Crystal record: Nb3VB4 (Pc)

Nb3VB4 was modelled from VB (I41/amd; itself a constructed crystal) by replacing 75% of the V by Nb in an ordered pattern.

The geometry is from r2SCAN (our DFT code, 500 eV cutoff) under symmetry constraints. Values from the hybrid HSE06 (our DFT code) and the machine-learned potential PET-OMat-S follow a separate relaxation.

Computing times, on virtual CPUs of a shared AMD EPYC server
Method | k-points | One run
r2SCAN (our DFT code) | 8×8×8 | 3.2 min on 2 CPUs
r2SCAN (VASP) | 8×8×8 | not given
r2SCAN+D3(BJ) (our DFT code) | 8×8×8 | 2 min on 2 CPUs
HSE12s (our DFT code) | 8×8×8 | 2.3 min on 16 CPUs
HSE06 (our DFT code) | 8×8×8 | 2 min on 16 CPUs
PET-OMat-S | n/a | under 1 s on 1 CPU
One run is the wall time to compute the 16-atom cell from scratch, at fixed geometry with those k-points, plus any analysis of its bands, orbitals and charges, which differs between methods.

HSE06 tends to make a metal's bands too wide and its moments too large, so a GGA is often nearer to measurement. The density of states is a broadened average over interpolated bands, and can be 20% or more from the value at the Fermi level itself.

The crystal is monoclinic (Pc). Its primitive cell in extended XYZ format, in Å:
16
Lattice="3.1741 3.1741 0.0001 3.1739 -3.1739 0 -1.5871 -1.5871 -8.6264" pbc="T T T"
B 3.179 0.002 -2.677
B 3.169 -3.174 -2.677
B 1.587 -0.023 -1.678
B 4.761 0.022 -1.665
B 1.587 -0.005 -6.991
B 1.589 -3.169 -6.99
B 4.738 -1.587 -5.991
B 1.608 -1.587 -5.978
Nb 3.174 -0.001 -5.19
Nb 3.174 -3.173 -5.189
Nb 0 -1.587 -7.736
Nb 3.175 1.587 -0.875
Nb 3.173 -1.587 -0.877
Nb 1.587 1.587 -3.422
V 3.173 -1.588 -7.694
V 1.586 -1.588 -3.381

Method | Formation energy (eV/atom) | Volume per atom (Å³) | Bulk modulus (GPa) | Density of states within 0.4 eV of E_F (states/eV per atom)
r2SCAN | −0.804 | 10.86 | n/a | 0.29
HSE06 | −0.880 | 10.71 | n/a | 0.24
PET-OMat-S | −0.728 | 11.02 | 261 | n/a

It has no band gap in r2SCAN, and the states at the Fermi level are mainly Nb d and V d. It has none in HSE12s or HSE06 either.

At 0 K, PET-OMat-S finds no imaginary vibration in a supercell of 64 atoms. Its r2SCAN energy of mixing from VB and NbB in the I41/amd structure is +47 meV/atom.